Relaxed surfaces of PtHg (P4/mmm)

Miller indices refer to the conventional cell with roughly a = 3.0 Å, c = 3.9 Å. A slab's termination, or an adsorbate's site, needn't be the most stable one. Unless it was free, the lattice is the bulk crystal's, which may come from another functional.

A (100) slab (10 Hg and 10 Pt atoms), relaxed in r2SCAN:
20
Lattice="3.0015 0 0 0 7.8112 0 0 0 29.2277" pbc="T T F"
Pt 0 0 7.709
Hg 1.501 2.192 8.345
Hg 1.501 5.619 8.345
Pt 0 3.906 9.986
Pt 0 0 10.355
Hg 1.501 2.021 11.571
Hg 1.501 5.79 11.571
Pt 0 0 13.129
Pt 0 3.906 13.132
Hg 1.501 1.953 14.614
Hg 1.501 5.858 14.614
Pt 0 0 16.096
Pt 0 3.906 16.099
Hg 1.501 1.884 17.657
Hg 1.501 5.927 17.657
Pt 0 3.906 18.873
Pt 0 0 19.242
Hg 1.501 1.714 20.883
Hg 1.501 6.098 20.883
Pt 0 3.906 21.519

A (100) slab (5 Hg and 5 Pt atoms), relaxed in r2SCAN with the first 4 atoms held:
10
Lattice="3.0015 0 0 0 3.9056 0 0 0 27.7269" pbc="T T F"
Hg 1.501 1.953 11.612
Pt 0 0 13.113
Hg 1.501 1.953 14.614
Pt 0 0 16.115
Pt 0 0 7.408
Hg 1.501 1.953 8.534
Pt 0 0 10.193
Hg 1.501 1.953 17.611
Pt 0 0 19.112
Hg 1.501 1.953 20.626

A (101) slab (7 Hg and 7 Pt atoms), relaxed in r2SCAN:
14
Lattice="3.0015 0 0 0 4.9257 0 0 0 28.4994" pbc="T T F"
Hg 1.501 2.328 6.862
Pt 0 4.751 7.263
Hg 1.501 0.679 9.481
Pt 0 3.088 9.534
Pt 0 1.276 11.873
Hg 1.501 3.748 11.871
Hg 1.501 1.902 14.25
Pt 0 4.364 14.25
Hg 1.501 0.055 16.628
Pt 0 2.527 16.627
Pt 0 0.715 18.965
Hg 1.501 3.124 19.018
Pt 0 3.977 21.236
Hg 1.501 1.476 21.637

A (111) slab (16 Hg and 16 Pt atoms), relaxed in r2SCAN:
32
Lattice="4.9257 0 0 1.2677 7.6611 0 0 0 29.1387" pbc="T T F"
Hg 1.261 7.609 7.495
Hg 2.649 1.71 7.771
Hg 1.3 4.842 7.955
Pt 3.656 6.489 8.384
Pt 5.127 2.451 8.646
Pt 4.169 4.465 10.019
Pt 1.192 0.462 10.15
Hg 1.885 3.249 10.747
Hg 4.992 7.064 10.77
Pt 4.377 2.086 11.659
Pt 2.515 5.889 11.84
Hg 5 4.732 12.703
Hg 1.973 0.94 12.753
Pt 2.532 3.593 13.641
Pt 5.672 7.377 13.615
Hg 4.963 2.368 14.515
Hg 3.204 6.235 14.624
Pt 2.495 1.227 15.524
Pt 5.635 5.011 15.498
Hg 0.001 0.002 16.385
Hg 3.168 3.872 16.436
Pt 0.726 2.715 17.299
Pt 3.791 6.518 17.48
Hg 3.175 1.54 18.369
Hg 1.357 5.354 18.392
Pt 0.782 0.48 18.989
Pt 3.998 4.139 19.12
Pt 3.041 6.153 20.493
Pt 4.511 2.115 20.755
Hg 1.942 3.762 21.184
Hg 5.518 6.894 21.368
Hg 1.981 0.995 21.644

A (201) slab (22 Hg and 22 Pt atoms), relaxed in r2SCAN:
44
Lattice="6.0031 0 0 0 8.368 0 0 0 29.6299" pbc="T T F"
Hg 1.501 6.829 5.738
Hg 1.501 3.85 8.028
Hg 4.502 4.06 8.064
Pt 0.11 6.261 8.074
Pt 2.892 6.261 8.074
Hg 4.502 0.03 8.467
Pt 3.08 2.117 9.492
Pt 5.925 2.117 9.492
Hg 1.501 8.239 9.569
Pt 3.004 6.042 10.709
Pt 6.001 6.042 10.709
Hg 1.501 3.754 11.244
Hg 4.502 3.766 11.302
Pt 0.044 1.459 12.146
Pt 2.958 1.459 12.146
Hg 4.502 7.561 12.485
Hg 1.501 7.477 12.657
Pt 0.001 5.121 13.398
Pt 3.001 5.121 13.398
Hg 1.501 2.782 14.221
Hg 4.502 2.786 14.156
Pt 0 0.416 14.815
Pt 3.002 0.416 14.815
Hg 4.502 6.417 15.409
Hg 1.501 6.414 15.474
Pt 3.003 4.079 16.232
Pt 6.002 4.079 16.232
Hg 4.502 1.722 16.973
Hg 1.501 1.638 17.145
Pt 3.045 7.74 17.484
Pt 5.96 7.74 17.484
Hg 1.501 5.433 18.328
Hg 4.502 5.446 18.386
Pt 0.002 3.158 18.921
Pt 3 3.158 18.921
Hg 4.502 0.96 20.061
Pt 0.078 7.082 20.138
Pt 2.923 7.082 20.138
Hg 1.501 0.801 21.163
Pt 3.111 2.938 21.556
Pt 5.894 2.938 21.556
Hg 1.501 5.14 21.566
Hg 4.502 5.349 21.602
Hg 4.502 2.371 23.892

A (210) slab (24 Hg and 24 Pt atoms), relaxed in r2SCAN:
48
Lattice="6.7117 0 0 0 7.8112 0 0 0 30.328" pbc="T T F"
Hg 2.197 1.81 7.688
Hg 2.197 6.001 7.688
Pt 0.165 0 7.778
Hg 5.817 2.365 8.387
Hg 5.817 5.446 8.387
Pt 4.263 0 8.699
Pt 3.604 3.906 8.719
Pt 1.074 3.906 9.667
Pt 1.466 0 10.032
Hg 3.436 1.892 10.563
Hg 3.436 5.919 10.563
Pt 5.313 3.906 11.115
Pt 5.501 0 11.222
Hg 0.617 2.036 11.688
Hg 0.617 5.775 11.688
Pt 2.671 3.906 12.446
Pt 2.674 0 12.562
Hg 4.725 1.943 13.197
Hg 4.725 5.868 13.197
Pt 0.044 0 13.816
Pt 6.694 3.906 13.822
Hg 1.99 1.987 14.454
Hg 1.99 5.824 14.454
Pt 4.037 3.906 15.15
Pt 4.017 0 15.178
Hg 6.064 1.918 15.874
Hg 6.064 5.893 15.874
Pt 1.36 0 16.506
Pt 1.299 3.906 16.512
Hg 3.329 1.962 17.131
Hg 3.329 5.849 17.131
Pt 5.38 3.906 17.766
Pt 5.383 0 17.882
Hg 0.726 1.869 18.64
Hg 0.726 5.942 18.64
Pt 2.553 3.906 19.106
Pt 2.741 0 19.213
Hg 4.618 2.014 19.765
Hg 4.618 5.797 19.765
Pt 6.588 3.906 20.296
Pt 0.269 0 20.661
Pt 4.45 0 21.609
Pt 3.791 3.906 21.629
Hg 2.237 1.54 21.941
Hg 2.237 6.271 21.941
Hg 5.857 2.095 22.64
Pt 1.178 3.906 22.55
Hg 5.857 5.716 22.64
